Relaxed point defects in Cu2ZnGeTe4 (I-4)

Each is one defect in a periodic cell, named by the atoms that it adds and removes. Nearby atoms may have rearranged, and its site needn't be the most stable one. Unless it was free, the lattice is the bulk crystal's, which may come from another functional.

One Zn vacancy (Cu12Ge6Te24Zn5, charge -2), relaxed in r2SCAN:
47
Lattice="3.011 -9.0331 -5.9976 3.011 9.0331 -5.9976 9.0331 -3.011 5.9976" pbc="T T T"
Ge 9.025 -0.088 -8.963
Cu 6.101 -2.946 -8.897
Cu 5.949 2.936 -8.912
Te 4.507 -4.437 -7.462
Te 7.447 -1.377 -7.365
Te 4.563 1.432 -7.354
Cu 8.94 -2.961 -6.068
Cu 3.057 3.023 -6.068
Zn 6.024 -6.037 -5.999
Zn 12.022 0.005 -5.995
Zn 6.024 5.992 -6.003
Cu 3.042 -2.97 -5.921
Cu 9.012 2.926 -5.935
Te 4.62 -1.46 -4.627
Te 7.402 1.449 -4.636
Te 4.475 -7.553 -4.479
Te 7.577 -4.507 -4.508
Te 13.608 -4.484 -4.463
Te 10.43 -1.508 -4.536
Te 4.435 4.542 -4.475
Cu 3.083 -0.072 -3.09
Cu 8.953 0.072 -3.087
Ge 6.08 3.005 -3.051
Cu 9.046 -6.019 -3.009
Ge 5.936 -3.019 -3.036
Ge 12.058 -2.911 -2.96
Cu 9.038 6.01 -2.997
Te 10.553 -10.605 -1.481
Te 7.525 -7.472 -1.512
Te 4.527 -4.632 -1.465
Te 10.566 -4.579 -1.497
Te 7.51 -1.468 -1.533
Te 1.531 -1.436 -1.51
Te 10.512 1.447 -1.513
Te 4.528 1.456 -1.526
Te 7.495 4.609 -1.468
Zn 9.022 -3.023 -0.031
Cu 0.023 -0.012 0.011
Cu 6.044 0.007 -0.042
Zn 9.049 3.059 0.004
Te 10.621 -1.501 1.449
Te 10.622 -7.551 1.505
Te 7.466 -4.557 1.481
Te 4.608 -1.513 1.452
Te 7.488 1.488 1.471
Ge 9.049 -6.036 2.998
Ge 9.066 -0.013 2.995

One Ge vacancy (Cu12Ge5Te24Zn6, charge -2), relaxed in r2SCAN:
47
Lattice="3.011 -9.0331 -5.9976 3.011 9.0331 -5.9976 9.0331 -3.011 5.9976" pbc="T T T"
Cu 6.068 -3.065 -9.003
Ge 9.048 -0.022 -8.994
Cu 6.007 3.006 -8.941
Te 7.564 -1.596 -7.478
Te 4.547 -4.467 -7.45
Te 4.488 1.575 -7.418
Zn 6.096 -6.207 -6.065
Cu 3.019 -3.006 -6.003
Cu 9.141 -3.04 -6.044
Zn 12.042 -0.007 -5.984
Cu 9.008 2.919 -5.984
Cu 3 3.102 -5.963
Cu 3.017 9.021 -6
Zn 6.169 0.07 -5.932
Zn 5.894 5.974 -5.924
Te 7.596 -4.518 -4.585
Te 4.436 -7.534 -4.473
Te 13.658 -4.535 -4.479
Te 4.479 -1.497 -4.539
Te 10.458 -1.505 -4.488
Te 7.548 1.594 -4.429
Te 4.498 4.429 -4.445
Cu 9.043 -6.029 -3.06
Ge 6.016 -3.046 -3.027
Ge 12.076 -3 -2.99
Cu 3.073 0.043 -2.968
Cu 8.998 0.032 -3.015
Ge 12.023 3.013 -2.953
Cu 8.965 5.979 -2.952
Te 4.62 1.554 -1.649
Te 7.446 4.484 -1.603
Te 10.519 -10.632 -1.496
Te 7.555 -7.451 -1.507
Te 10.533 -4.577 -1.509
Te 1.53 -1.402 -1.516
Te 7.485 -1.429 -1.497
Te 10.471 1.458 -1.46
Te 4.52 -4.573 -1.446
Cu 5.904 0.035 -0.058
Zn 8.999 -3.006 0.01
Zn 8.963 3.169 -0.03
Te 7.466 1.479 1.427
Te 10.607 -7.516 1.502
Te 7.44 -4.539 1.489
Te 4.576 -1.518 1.469
Te 10.588 -1.487 1.482
Ge 9.024 0.019 3.018

One Ge vacancy (Cu12Ge5Te24Zn6, charge -1, atomic moments summing to 0.7 μB), relaxed in r2SCAN:
47
Lattice="3.011 -9.0331 -5.9976 3.011 9.0331 -5.9976 9.0331 -3.011 5.9976" pbc="T T T"
Cu 6.051 -3.046 -9.024
Cu 6.013 2.997 -8.954
Te 4.536 -4.452 -7.471
Te 7.553 -1.589 -7.485
Te 4.499 1.577 -7.418
Zn 6.094 -6.157 -6.087
Cu 9.129 -3.025 -6.054
Cu 3.017 -3.008 -5.996
Zn 12.038 0.001 -5.984
Cu 9.007 2.929 -5.969
Zn 6.152 0.066 -5.913
Cu 3.004 3.084 -5.947
Zn 5.913 5.957 -5.902
Te 7.608 -4.517 -4.588
Te 4.449 -7.52 -4.504
Te 13.641 -4.52 -4.502
Te 4.476 -1.51 -4.528
Te 10.46 -1.507 -4.494
Te 7.55 1.584 -4.409
Te 4.491 4.419 -4.422
Cu 9.038 -6.023 -3.053
Ge 6.025 -9.037 -3
Ge 6.019 -3.053 -3.018
Ge 12.073 -2.996 -2.982
Cu 3.057 0.022 -2.956
Cu 9.01 0.03 -3.018
Ge 12.037 3.007 -2.959
Cu 8.961 5.987 -2.944
Te 4.61 1.51 -1.636
Te 7.421 4.492 -1.623
Te 10.523 -10.613 -1.504
Te 7.541 -7.444 -1.5
Te 10.537 -4.581 -1.502
Te 1.527 -1.421 -1.489
Te 7.508 -1.448 -1.497
Te 10.501 1.454 -1.461
Te 4.516 -4.585 -1.445
Cu 5.941 0.012 -0.069
Zn 8.966 3.167 -0.067
Zn 9.009 -3.02 0.025
Te 7.462 1.497 1.421
Te 10.608 -7.524 1.501
Te 7.436 -4.538 1.511
Te 4.577 -1.5 1.465
Te 10.59 -1.497 1.494
Ge 9.022 0.026 3.004
Cu 9.035 -3.012 5.987

One Ge vacancy (Cu12Ge5Te24Zn6, charge -3, atomic moments summing to 0.7 μB), relaxed in r2SCAN:
47
Lattice="3.011 -9.0331 -5.9976 3.011 9.0331 -5.9976 9.0331 -3.011 5.9976" pbc="T T T"
Cu 6.077 -3.067 -9.009
Ge 9.049 -0.027 -9.001
Cu 6.006 3.008 -8.933
Te 4.544 -4.468 -7.451
Te 7.56 -1.587 -7.479
Te 4.486 1.573 -7.411
Zn 6.094 -6.199 -6.068
Cu 3.022 -3.003 -6.004
Cu 9.139 -3.027 -6.039
Zn 12.041 -0.011 -5.991
Cu 9.017 2.917 -5.974
Cu 3.002 3.111 -5.962
Cu 3.017 9.02 -5.996
Zn 6.178 0.074 -5.94
Zn 5.873 5.98 -5.926
Te 7.598 -4.516 -4.579
Te 4.436 -7.532 -4.471
Te 13.65 -4.544 -4.48
Te 4.482 -1.495 -4.539
Te 10.458 -1.495 -4.48
Te 7.531 1.595 -4.425
Te 4.512 4.427 -4.439
Cu 9.056 -6.028 -3.058
Ge 6.011 -3.055 -3.026
Ge 12.086 -2.991 -3.007
Cu 3.078 0.043 -2.97
Cu 8.98 0.035 -3.019
Ge 12.02 3.01 -2.955
Cu 8.955 5.977 -2.938
Te 4.616 1.546 -1.623
Te 7.428 4.48 -1.586
Te 10.522 -10.633 -1.497
Te 7.554 -7.453 -1.511
Te 10.543 -4.565 -1.511
Te 1.528 -1.4 -1.524
Te 7.483 -1.446 -1.495
Te 10.477 1.45 -1.47
Te 4.516 -4.573 -1.432
Cu 5.91 0.028 -0.057
Zn 8.969 3.163 -0.059
Zn 9.002 -3.006 0.005
Te 7.471 1.478 1.422
Te 10.607 -7.517 1.5
Te 7.443 -4.535 1.494
Te 4.575 -1.525 1.47
Te 10.593 -1.485 1.48
Ge 9.025 0.02 3.011

One interstitial Te atom (Cu12Ge6Te25Zn6, charge -2), loosely relaxed in r2SCAN:
49
Lattice="3.011 -9.0331 -5.9976 3.011 9.0331 -5.9976 9.0331 -3.011 5.9976" pbc="T T T"
Cu 5.992 -3.123 -8.982
Ge 9.029 -0.025 -9.012
Te 4.719 1.557 -7.785
Te 7.508 -1.624 -7.525
Te 4.543 -4.408 -7.307
Cu 3.291 3.018 -6.302
Cu 9.068 -3.03 -6.062
Zn 6.023 0.008 -6.086
Zn 6.143 -5.941 -5.967
Cu 14.925 -3.074 -5.889
Cu 3.056 -2.903 -5.913
Zn 11.967 0.026 -5.877
Te 4.521 -7.573 -4.61
Te 7.591 1.551 -4.57
Te 4.437 4.519 -4.603
Te 13.548 -4.642 -4.488
Te 7.715 -4.538 -4.467
Te 10.409 -1.533 -4.466
Te 4.386 -1.297 -4.485
Cu 3.162 -5.928 -3.204
Ge 6.03 -2.944 -3.224
Ge 5.973 3.009 -3.079
Ge 12.038 -3.068 -3.04
Cu 8.957 0.014 -2.991
Ge 11.968 3.011 -3.01
Cu 8.905 -6.069 -2.834
Cu 2.356 0.532 -2.613
Te 7.507 4.668 -1.69
Te 10.58 -4.726 -1.586
Te 4.551 -4.496 -1.601
Te 4.433 1.483 -1.577
Te 7.478 -1.516 -1.539
Te 10.494 1.431 -1.454
Te 7.434 -7.485 -1.397
Te 1.382 -1.451 -1.434
Te 10.393 -10.598 -1.301
Cu 5.936 0.017 -0.18
Zn 9.15 -3.08 -0.138
Zn 3.035 -2.991 -0.056
Zn 8.871 3.114 -0.087
Cu 5.986 -5.898 -0.008
Te 11.33 -2.053 0.928
Te 9.045 -0.171 1.285
Te 7.037 1.843 1.257
Te 7.51 -4.429 1.436
Te 4.598 -1.448 1.408
Te 10.578 -7.436 1.457
Cu 6.084 -2.902 2.918
Ge 9.752 -0.763 3.702

Te in place of one Cu atom (Cu11Ge6Te25Zn6, charge +3), loosely relaxed in r2SCAN:
48
Lattice="3.011 -9.0331 -5.9976 3.011 9.0331 -5.9976 9.0331 -3.011 5.9976" pbc="T T T"
Cu 6.094 -3.07 -8.91
Ge 9.108 -0.077 -8.893
Cu 5.953 3.062 -8.932
Te 4.487 -4.458 -7.451
Te 4.51 1.572 -7.454
Te 7.53 -1.577 -7.432
Zn 6.118 -5.958 -6.081
Cu 9.031 -3.028 -5.982
Zn 6.035 0.024 -5.986
Cu 3.016 3.024 -6.006
Cu 9.026 3.002 -5.985
Zn 11.966 0.042 -5.889
Zn 6.066 5.918 -5.901
Te 4.486 -1.535 -4.552
Te 7.608 -4.505 -4.483
Te 10.441 -1.532 -4.491
Te 7.6 1.509 -4.508
Te 4.436 4.482 -4.495
Te 4.634 -7.335 -4.282
Te 13.407 -4.746 -4.28
Cu 3.089 0.049 -3.109
Ge 11.975 2.947 -3.078
Cu 8.939 5.987 -3.098
Cu 9.031 -6.014 -2.972
Ge 6.031 -3.002 -2.997
Cu 9.017 -0.001 -2.99
Ge 6.038 3 -3.02
Ge 11.97 -2.959 -2.908
Te 10.284 -10.382 -1.744
Te 1.767 -1.642 -1.724
Te 7.531 -7.437 -1.458
Te 4.543 -4.59 -1.482
Te 7.514 -1.434 -1.485
Te 4.534 1.443 -1.517
Te 10.545 1.42 -1.492
Te 7.485 4.605 -1.512
Te 10.514 -4.584 -1.449
Zn 8.951 2.965 -0.132
Cu 12.041 -6.008 -0.003
Zn 9.001 -3.002 -0.016
Te 0.03 -0.01 -0.029
Cu 6.039 0.033 -0.036
Te 4.567 -1.458 1.42
Te 10.605 -1.503 1.437
Te 10.618 -7.526 1.455
Te 7.446 -4.515 1.464
Te 7.432 1.529 1.469
Ge 9.092 0.064 2.894

Te in place of one Cu atom (Cu11Ge6Te25Zn6, charge +1), loosely relaxed in r2SCAN:
48
Lattice="3.011 -9.0331 -5.9976 3.011 9.0331 -5.9976 9.0331 -3.011 5.9976" pbc="T T T"
Cu 6.041 -3.06 -9.032
Te 5.243 3.111 -8.982
Te 4.546 -4.462 -7.472
Te 7.567 -1.625 -7.545
Te 4.155 1.214 -7.193
Zn 11.946 -0.116 -6.11
Zn 6.068 -6.011 -5.983
Cu 9.072 -3.024 -6.037
Cu 3.133 -2.934 -6.036
Zn 6.167 -0.094 -5.974
Te 4.6 -7.643 -4.524
Te 13.639 -4.554 -4.541
Te 7.656 -4.507 -4.52
Te 4.52 -1.509 -4.455
Te 10.465 -1.534 -4.517
Te 7.642 1.529 -4.55
Te 4.513 4.491 -4.538
Ge 6.091 -9.129 -3.061
Ge 11.944 -3.179 -3.066
Cu 9.008 -6.078 -2.999
Ge 6.181 -2.951 -2.992
Cu 3.065 0.034 -2.977
Cu 9.087 0.039 -3.039
Ge 6.059 2.994 -3.01
Cu 9.028 6.066 -2.922
Te 7.48 -7.529 -1.539
Te 10.46 -4.647 -1.462
Te 4.747 -4.477 -1.467
Te 1.587 -1.424 -1.459
Te 7.626 -1.345 -1.487
Te 4.562 1.457 -1.467
Te 10.578 1.466 -1.528
Te 7.552 4.549 -1.484
Te 10.594 -10.636 -1.427
Cu 6.104 -6.027 -0.014
Zn 3.086 -3.041 -0.016
Zn 9.026 -2.968 0.018
Cu 0.08 -0.04 0.031
Cu 6.064 0.003 -0.003
Zn 9.043 2.969 -0.013
Cu 11.942 0.081 0.096
Te 10.225 -7.138 1.158
Te 7.359 -4.402 1.481
Te 4.672 -1.553 1.464
Te 7.477 1.492 1.505
Te 10.571 -1.485 1.563
Ge 8.941 -5.816 3.034
Ge 9.01 0.005 3.051

Te in place of one Zn atom (Cu12Ge6Te25Zn5, charge +1, atomic moments summing to 0.7 μB), loosely relaxed in r2SCAN:
48
Lattice="3.011 -9.0331 -5.9976 3.011 9.0331 -5.9976 9.0331 -3.011 5.9976" pbc="T T T"
Cu 6.092 -2.976 -9.023
Te 4.333 1.82 -7.75
Te 4.587 -4.457 -7.52
Te 7.515 -1.48 -7.535
Cu 8.946 -2.933 -6.065
Zn 12.001 -0.035 -6.059
Zn 6.084 -6.035 -6.037
Cu 14.999 -2.972 -5.979
Te 5.416 0.284 -5.474
Te 4.525 -7.56 -4.576
Te 7.67 -4.55 -4.55
Te 10.434 -1.521 -4.564
Te 4.482 4.516 -4.552
Te 13.605 -4.5 -4.52
Te 7.747 1.58 -4.379
Te 4.172 -1.956 -4.134
Ge 6.068 -9.078 -3.061
Cu 3.129 -6.019 -3.102
Ge 12.001 -3.02 -3.064
Cu 9.106 -6.037 -3.014
Cu 9.099 -0.058 -2.956
Ge 12.06 2.985 -3.003
Ge 6.056 3.084 -2.966
Ge 6.131 -3.182 -2.914
Cu 2.962 0.015 -2.898
Te 7.552 -7.482 -1.557
Te 10.556 -10.589 -1.526
Te 10.581 -4.598 -1.477
Te 7.578 -1.49 -1.476
Te 4.595 1.428 -1.506
Te 10.474 1.513 -1.481
Te 7.502 4.699 -1.487
Te 4.542 -4.681 -1.431
Te 1.42 -1.447 -1.413
Cu 12.029 -6.144 -0.062
Cu 6.103 -6.08 -0.015
Zn 3.044 -3.005 -0.033
Zn 9.083 -3.042 0.02
Cu 6.096 -0.011 -0.03
Cu 11.977 0.089 -0.025
Zn 8.976 3.097 -0.007
Te 10.557 -7.598 1.442
Te 4.645 -1.516 1.417
Te 7.49 -4.557 1.486
Te 10.65 -1.508 1.478
Te 7.512 1.482 1.471
Cu 6.055 -3.01 2.958
Ge 9.086 0.001 2.986

Cu in place of one Te atom (Cu13Ge6Te23Zn6, charge -1), loosely relaxed in r2SCAN:
48
Lattice="3.011 -9.0331 -5.9976 3.011 9.0331 -5.9976 9.0331 -3.011 5.9976" pbc="T T T"
Cu 6.081 -3.062 -8.962
Cu 5.674 3.335 -8.71
Te 4.51 -4.472 -7.474
Te 7.577 -1.578 -7.489
Te 4.513 1.528 -7.435
Zn 5.824 -6.155 -5.951
Cu 9.002 -3.096 -6.008
Zn 6.074 -0.073 -6.007
Zn 11.96 -0.044 -6.037
Cu 3.023 3.057 -6.003
Cu 5.369 -8.511 -5.418
Te 7.651 1.484 -4.589
Te 7.487 -4.594 -4.547
Te 13.683 -4.503 -4.468
Te 10.441 -1.581 -4.527
Te 4.439 -1.531 -4.534
Te 4.515 4.511 -4.509
Ge 5.859 -8.855 -3.129
Cu 3.072 0.072 -3.086
Cu 9.042 -6.001 -3.038
Ge 6.011 -3.017 -3.011
Ge 12.049 -3.016 -3.002
Cu 9.037 -0.024 -3.035
Ge 6.091 2.958 -3.007
Te 7.55 -7.493 -1.552
Te 10.568 -10.58 -1.486
Te 4.53 -4.585 -1.469
Te 10.536 -4.571 -1.497
Te 7.495 -1.423 -1.5
Te 10.533 1.43 -1.53
Te 7.562 4.573 -1.487
Te 4.484 1.465 -1.448
Te 1.738 -1.209 -1.316
Cu 6.091 -6.057 -0.052
Cu 12.022 -6.048 -0.021
Zn 9.005 -2.999 -0.014
Cu 5.987 -0.004 0.034
Zn 9.095 3.014 -0.02
Cu 11.98 6.002 -0.04
Zn 3.125 -2.954 0.105
Te 10.525 -7.553 1.415
Te 7.474 -4.536 1.455
Te 10.596 -1.47 1.457
Te 7.489 1.517 1.458
Te 4.64 -1.474 1.649
Cu 6.121 -3.07 3.032
Ge 9.039 0.015 2.989
Ge 9.107 -5.951 3.065

Cu in place of one Te atom (Cu13Ge6Te23Zn6, charge -3), relaxed in r2SCAN:
48
Lattice="3.011 -9.0331 -5.9976 3.011 9.0331 -5.9976 9.0331 -3.011 5.9976" pbc="T T T"
Cu 6.115 -3.108 -9.021
Cu 5.634 3.305 -8.807
Te 7.574 -1.617 -7.547
Te 4.519 1.504 -7.484
Te 4.544 -4.384 -7.447
Zn 6.093 -0.1 -6.057
Cu 3.01 -2.961 -5.975
Cu 9.048 -3.046 -6.046
Zn 6.181 6.002 -5.807
Zn 5.776 -5.985 -5.739
Cu 5.335 -8.307 -5.542
Te 7.72 1.46 -4.719
Te 10.476 -1.544 -4.57
Te 13.627 -4.602 -4.498
Te 7.567 -4.48 -4.503
Te 4.444 -1.452 -4.466
Te 4.54 4.416 -4.525
Ge 5.802 -8.888 -3.296
Cu 9.014 -0.04 -3.101
Cu 9.053 -5.981 -3.01
Ge 6.02 -2.978 -2.976
Ge 12.035 -3.05 -3.043
Ge 6.122 2.829 -3.001
Cu 3.107 0.113 -2.89
Cu 9.186 5.938 -2.899
Te 7.519 -7.549 -1.671
Te 10.511 1.363 -1.556
Te 4.47 -4.594 -1.547
Te 10.51 -4.533 -1.457
Te 7.492 -1.351 -1.492
Te 7.58 4.539 -1.491
Te 10.617 -10.617 -1.439
Te 4.435 1.604 -1.234
Te 1.804 -1.238 -1.119
Cu 6.082 -6.061 -0.233
Zn 8.97 -9.045 -0.107
Zn 9.051 2.917 -0.057
Zn 8.966 -2.951 0.023
Cu 12.031 -0.021 -0.018
Cu 11.941 5.901 0.002
Cu 5.952 -0.02 0.082
Te 10.51 -7.546 1.345
Te 7.37 -4.524 1.342
Te 10.618 -1.504 1.54
Te 7.481 1.486 1.515
Te 4.677 -1.545 1.697
Ge 9.079 -5.881 3.041
Ge 9.078 0.028 3.063

Cu in place of one Ge atom (Cu13Ge5Te24Zn6, charge -3), relaxed in r2SCAN:
48
Lattice="3.011 -9.0331 -5.9976 3.011 9.0331 -5.9976 9.0331 -3.011 5.9976" pbc="T T T"
Cu 6.068 -3.04 -9.027
Ge 9.052 -0.03 -8.995
Cu 6.009 3.008 -8.943
Te 4.535 -4.447 -7.47
Te 7.552 -1.594 -7.484
Te 4.503 1.568 -7.418
Zn 6.056 -6.125 -6.057
Cu 3.021 -3 -6.004
Cu 9.107 -3.012 -6.008
Zn 6.151 0.045 -5.961
Zn 12.048 -0.009 -5.991
Cu 9.044 2.942 -5.992
Cu 3.008 3.084 -5.991
Cu 3.019 9.02 -5.99
Zn 5.901 5.982 -5.95
Te 7.588 -4.509 -4.56
Te 4.443 -7.534 -4.474
Te 13.622 -4.532 -4.489
Te 4.473 -1.489 -4.535
Te 10.472 -1.492 -4.48
Te 7.554 1.559 -4.47
Te 4.487 4.456 -4.462
Cu 9.062 -6.017 -3.049
Ge 6.006 -3.038 -3.014
Ge 12.082 -2.986 -3.013
Cu 3.039 0.026 -3
Cu 8.979 0.024 -3.017
Cu 6.024 2.996 -3.001
Ge 12.016 3.004 -2.969
Cu 8.989 5.985 -2.941
Te 10.54 -10.619 -1.488
Te 7.564 -7.461 -1.515
Te 10.544 -4.561 -1.507
Te 1.509 -1.418 -1.523
Te 7.498 -1.445 -1.491
Te 10.49 1.438 -1.488
Te 4.561 1.478 -1.539
Te 7.461 4.515 -1.524
Te 4.521 -4.578 -1.437
Zn 8.993 3.101 -0.052
Zn 9.003 -3.007 -0.002
Cu 5.959 0.001 -0.016
Te 7.476 1.478 1.442
Te 10.61 -7.516 1.498
Te 7.445 -4.534 1.49
Te 4.575 -1.542 1.483
Te 10.6 -1.485 1.463
Ge 9.043 0.01 3.003

Cu in place of one Ge atom (Cu13Ge5Te24Zn6, charge -1), relaxed in r2SCAN:
48
Lattice="3.011 -9.0331 -5.9976 3.011 9.0331 -5.9976 9.0331 -3.011 5.9976" pbc="T T T"
Cu 6.06 -3.055 -9.012
Ge 9.049 -0.02 -8.991
Cu 6.009 3.009 -8.955
Te 4.549 -4.464 -7.465
Te 7.553 -1.595 -7.483
Te 4.494 1.581 -7.435
Zn 6.061 -6.139 -6.012
Cu 3.022 -3.009 -6.015
Cu 9.101 -3.021 -6.017
Zn 6.107 0.039 -5.953
Zn 12.051 0 -5.98
Cu 9.034 2.95 -6.012
Zn 5.937 5.991 -5.953
Cu 3.016 9.022 -5.997
Te 7.597 -4.512 -4.561
Te 4.434 -7.541 -4.472
Te 13.642 -4.526 -4.494
Te 4.461 -1.504 -4.535
Te 10.465 -1.5 -4.494
Te 7.545 1.588 -4.494
Te 4.502 4.442 -4.486
Cu 9.048 -6.025 -3.044
Ge 6.015 -3.031 -3.019
Ge 12.066 -3 -2.988
Cu 3.03 0.014 -3
Cu 8.989 0.037 -3.028
Cu 6.024 3.003 -2.973
Ge 12.032 3.01 -2.975
Cu 9.011 5.986 -2.965
Te 4.549 1.475 -1.558
Te 10.535 -10.618 -1.487
Te 7.56 -7.458 -1.507
Te 4.524 -4.574 -1.462
Te 10.534 -4.576 -1.503
Te 1.51 -1.417 -1.509
Te 7.496 -1.42 -1.503
Te 10.491 1.446 -1.489
Te 7.495 4.528 -1.537
Zn 9.005 -3.003 0.005
Cu 5.955 -0.002 -0.015
Cu 12.031 0.064 0.016
Zn 8.999 3.09 -0.01
Te 7.471 1.476 1.449
Te 10.615 -7.513 1.495
Te 7.448 -4.536 1.48
Te 4.583 -1.53 1.485
Te 10.595 -1.487 1.475
Ge 9.035 0.007 3.018

Cu in place of one Ge atom (Cu13Ge5Te24Zn6, charge -2, atomic moments summing to 0.8 μB), relaxed in r2SCAN:
48
Lattice="3.011 -9.0331 -5.9976 3.011 9.0331 -5.9976 9.0331 -3.011 5.9976" pbc="T T T"
Cu 6.063 -3.051 -9.015
Ge 9.053 -0.025 -8.996
Cu 6.008 3.009 -8.947
Te 4.542 -4.46 -7.465
Te 7.553 -1.592 -7.484
Te 4.491 1.576 -7.428
Zn 6.061 -6.134 -6.028
Cu 3.022 -3.005 -6.011
Cu 9.104 -3.014 -6.013
Zn 6.12 0.04 -5.964
Zn 12.05 -0.004 -5.987
Cu 9.04 2.946 -6.003
Zn 5.921 5.99 -5.957
Cu 3.018 9.022 -5.994
Te 7.594 -4.511 -4.56
Te 4.438 -7.538 -4.471
Te 13.634 -4.528 -4.49
Te 4.468 -1.5 -4.534
Te 10.468 -1.494 -4.486
Te 7.542 1.575 -4.488
Te 4.498 4.448 -4.479
Cu 9.055 -6.022 -3.046
Ge 6.013 -3.035 -3.018
Ge 12.071 -2.994 -2.998
Cu 3.035 0.016 -3.001
Cu 8.984 0.036 -3.025
Cu 6.023 3.002 -2.979
Ge 12.025 3.006 -2.976
Cu 9.008 5.985 -2.954
Te 10.541 -10.615 -1.489
Te 7.561 -7.46 -1.511
Te 10.539 -4.569 -1.504
Te 1.506 -1.419 -1.517
Te 7.496 -1.431 -1.499
Te 10.491 1.444 -1.488
Te 4.552 1.473 -1.544
Te 7.485 4.524 -1.527
Te 4.524 -4.575 -1.45
Zn 9.005 -3.003 -0.003
Cu 5.957 -0.004 -0.015
Cu 12.032 0.069 0.016
Zn 8.998 3.095 -0.027
Te 7.472 1.477 1.444
Te 10.613 -7.515 1.496
Te 7.449 -4.533 1.484
Te 4.58 -1.538 1.485
Te 10.597 -1.489 1.473
Ge 9.038 0.011 3.007

Zn in place of one Te atom (Cu12Ge6Te23Zn7, charge -2), relaxed in r2SCAN:
48
Lattice="3.011 -9.0331 -5.9976 3.011 9.0331 -5.9976 9.0331 -3.011 5.9976" pbc="T T T"
Ge 8.874 -0.031 -9.16
Cu 6.138 -3.043 -9.057
Cu 5.663 3.268 -8.826
Te 4.547 -4.351 -7.55
Te 7.579 -1.661 -7.459
Te 4.544 1.481 -7.492
Zn 11.939 0.004 -6.064
Cu 9.06 -3.117 -5.989
Zn 6.058 -0.108 -6.01
Cu 3.033 2.986 -6.042
Zn 5.794 -5.981 -5.929
Zn 4.907 -8.042 -5.226
Te 10.466 -1.569 -4.551
Te 7.634 1.478 -4.6
Te 4.54 4.467 -4.557
Te 7.555 -4.565 -4.517
Te 13.634 -4.571 -4.515
Te 4.425 -1.513 -4.477
Cu 9.032 -0.04 -3.068
Cu 9.032 -6.049 -2.998
Ge 12.026 -3.067 -3.02
Ge 6.03 -3.024 -3.003
Ge 6.128 2.988 -3.02
Cu 3.124 0.117 -2.945
Te 7.449 -7.55 -1.609
Te 10.574 1.383 -1.579
Te 10.573 -10.52 -1.501
Te 4.465 -4.586 -1.537
Te 10.498 -4.577 -1.466
Te 7.506 -1.41 -1.508
Te 7.614 4.557 -1.481
Te 4.589 1.599 -1.422
Te 1.849 -1.073 -1.042
Cu 11.782 5.885 -0.162
Cu 6.002 -6.067 -0.141
Zn 9.097 2.894 -0.066
Cu 12.047 -6.023 -0.01
Zn 8.966 -2.999 0.019
Cu 6.004 -0.01 0.02
Zn 3.185 -2.972 0.155
Te 10.528 -7.571 1.339
Te 7.426 -4.587 1.38
Te 10.634 -1.516 1.488
Te 7.495 1.484 1.485
Te 4.739 -1.543 1.66
Ge 9.107 0.032 2.995
Ge 9.188 -5.874 3.054
Cu 6.212 -3.108 3.064

Zn in place of one Te atom (Cu12Ge6Te23Zn7, charge -4), relaxed in r2SCAN:
48
Lattice="3.011 -9.0331 -5.9976 3.011 9.0331 -5.9976 9.0331 -3.011 5.9976" pbc="T T T"
Cu 6.154 -3.053 -9.025
Te 4.633 1.533 -7.59
Te 4.564 -4.324 -7.497
Te 7.602 -1.655 -7.453
Cu 3.096 2.972 -6.062
Cu 9.097 -3.08 -5.963
Zn 6.074 -0.066 -6.023
Cu 14.899 -2.953 -5.932
Zn 5.762 -5.942 -5.816
Zn 4.347 -7.534 -4.624
Te 7.679 1.435 -4.588
Te 4.52 4.478 -4.557
Te 13.679 -4.599 -4.507
Te 7.595 -4.538 -4.49
Te 10.495 -1.534 -4.509
Te 4.392 -1.403 -4.461
Ge 5.831 -9.028 -3.191
Cu 2.933 -6 -3.19
Ge 12.075 -3.07 -3.033
Ge 6.007 -2.995 -3.004
Cu 9.05 -0.03 -3.019
Cu 9.103 5.937 -2.999
Cu 9.003 -6.023 -2.94
Cu 3.035 0.105 -2.873
Ge 6.056 2.923 -2.945
Te 7.449 -7.559 -1.586
Te 4.419 -4.647 -1.589
Te 10.518 -10.619 -1.529
Te 10.493 -4.53 -1.473
Te 7.509 -1.366 -1.473
Te 10.547 1.385 -1.509
Te 7.634 4.566 -1.46
Te 4.375 1.564 -1.261
Te 1.629 -1.144 -1.149
Zn 8.978 -9.058 -0.101
Cu 5.992 -6.043 -0.131
Cu 12.049 -5.944 -0.016
Zn 3.078 -2.98 0.03
Zn 8.991 -2.941 0.03
Cu 5.963 0.013 0.027
Zn 9.051 2.915 -0.004
Te 10.56 -7.559 1.314
Te 7.436 -4.554 1.374
Te 10.68 -1.508 1.471
Te 7.406 1.539 1.517
Te 4.633 -1.56 1.568
Ge 9.074 0.047 3.005
Ge 9.159 -5.911 3.064

Zn in place of one Te atom (Cu12Ge6Te23Zn7, charge +1, atomic moments summing to 0.7 μB), relaxed in r2SCAN:
48
Lattice="3.011 -9.0331 -5.9976 3.011 9.0331 -5.9976 9.0331 -3.011 5.9976" pbc="T T T"
Ge 8.884 0.055 -9.086
Cu 6.117 -3.047 -8.997
Cu 5.927 3.11 -8.963
Te 4.505 -4.419 -7.542
Te 7.62 -1.656 -7.456
Te 4.615 1.516 -7.507
Zn 5.894 -6.04 -6.047
Cu 9.076 -3.144 -5.956
Zn 6.113 -0.101 -6
Zn 12.015 -0.019 -5.989
Cu 3.092 2.987 -6.034
Zn 4.239 -7.461 -4.558
Te 7.542 -4.617 -4.525
Te 13.736 -4.481 -4.493
Te 10.49 -1.574 -4.516
Te 4.47 -1.531 -4.525
Te 7.628 1.492 -4.531
Te 4.516 4.476 -4.526
Cu 9.041 -6.07 -3.003
Ge 6.056 -3.021 -3.026
Ge 12.09 -3.026 -3.005
Cu 3.043 0.003 -3.023
Cu 9.069 -0.02 -3.025
Ge 6.057 2.966 -2.995
Te 10.546 -10.553 -1.541
Te 7.524 -7.54 -1.53
Te 4.58 -4.632 -1.533
Te 10.556 -4.584 -1.528
Te 1.585 -1.439 -1.468
Te 7.536 -1.432 -1.504
Te 4.497 1.429 -1.454
Te 10.599 1.408 -1.507
Te 7.578 4.554 -1.502
Cu 6.084 -6.07 -0.039
Cu 12.056 -6.012 -0.037
Zn 3.101 -3.036 0.026
Zn 9.047 -3.004 -0.031
Cu 6.034 -0.012 -0.005
Zn 9.123 3.008 -0.013
Te 10.606 -7.508 1.426
Te 10.651 -1.514 1.443
Te 7.506 1.504 1.446
Te 7.49 -4.533 1.452
Te 4.591 -1.473 1.508
Ge 9.077 0.002 2.942
Ge 9.059 -6.004 3.009
Cu 6.056 -3.032 2.965
Cu 8.962 -3.037 5.861
